Relaxed surfaces of Na2CN2 (C2/m)

Miller indices refer to the conventional cell with roughly a = 5.0 Å, b = 5.0 Å, c = 5.5 Å, beta = 110.0°. A slab's termination, or an adsorbate's site, needn't be the most stable one. Unless it was free, the lattice is the bulk crystal's, which may come from another functional.

A (20-1) slab (6 C, 12 N and 12 Na atoms), relaxed in r2SCAN:
30
Lattice="4.9536 0 0 2.4768 5.194 0 0 0 27.7277" pbc="T T F"
N 4.954 4.356 7.467
C 2.477 0.382 7.636
Na 2.477 3.918 7.557
Na 4.954 2.071 7.835
N 2.477 1.601 7.852
N 2.477 4.713 9.902
Na 4.954 4.326 10.021
C 4.954 0.728 10.142
Na 2.477 2.335 10.252
N 4.954 1.939 10.382
N 4.954 5.068 12.38
Na 2.477 4.664 12.505
C 2.477 1.084 12.623
Na 4.954 2.696 12.74
N 2.477 2.294 12.865
N 4.954 0.223 14.862
Na 4.954 5.015 14.988
C 4.954 1.432 15.105
Na 2.477 3.047 15.223
N 4.954 2.642 15.348
N 2.477 0.577 17.345
Na 4.954 0.181 17.476
C 2.477 1.788 17.586
Na 4.954 3.384 17.707
N 2.477 2.998 17.826
Na 2.477 0.446 19.893
N 4.954 0.916 19.876
C 4.954 2.134 20.092
Na 2.477 3.792 20.171
N 4.954 3.354 20.261

A (010) slab (6 C, 12 N and 12 Na atoms), relaxed in r2SCAN:
30
Lattice="5.0165 0 0 1.7638 5.1403 0 0 0 27.204" pbc="T T F"
C 0 0 7.393
N 4.573 1.152 7.407
Na 2.153 1.628 7.44
Na 4.627 3.512 7.44
N 2.208 3.988 7.407
C 2.508 0 9.886
N 2.09 1.161 9.888
Na 4.665 1.565 9.888
Na 2.115 3.575 9.888
N 4.691 3.979 9.888
C 0 0 12.366
N 4.597 1.16 12.365
Na 2.158 1.578 12.363
Na 4.622 3.562 12.363
N 2.183 3.98 12.365
C 2.508 0 14.838
N 2.089 1.16 14.839
Na 4.667 1.578 14.841
Na 2.114 3.562 14.841
N 4.691 3.98 14.839
C 0 0 17.318
N 4.598 1.161 17.316
Na 2.157 1.565 17.316
Na 4.624 3.575 17.316
N 2.182 3.979 17.316
C 2.508 0 19.811
N 2.064 1.152 19.797
Na 4.661 1.628 19.764
Na 2.119 3.512 19.764
N 4.716 3.988 19.797

A (001) slab (3 C, 6 N and 6 Na atoms), relaxed in r2SCAN:
15
Lattice="3.525 0 0 -0.0445 3.5248 0 0 0 28.2558" pbc="T T F"
Na 0.222 3.261 7.477
N 1.949 1.556 7.826
C 2.258 1.251 8.983
N 2.573 0.94 10.137
Na 0.737 2.753 10.566
Na 2.553 0.96 12.545
N 0.72 2.77 12.966
C 1.015 2.479 14.128
N 1.31 2.187 15.29
Na 3.046 0.473 15.711
Na 1.292 2.205 17.689
N 3.026 0.492 18.119
C 3.341 0.182 19.273
N 0.081 3.401 20.429
Na 1.808 1.696 20.779
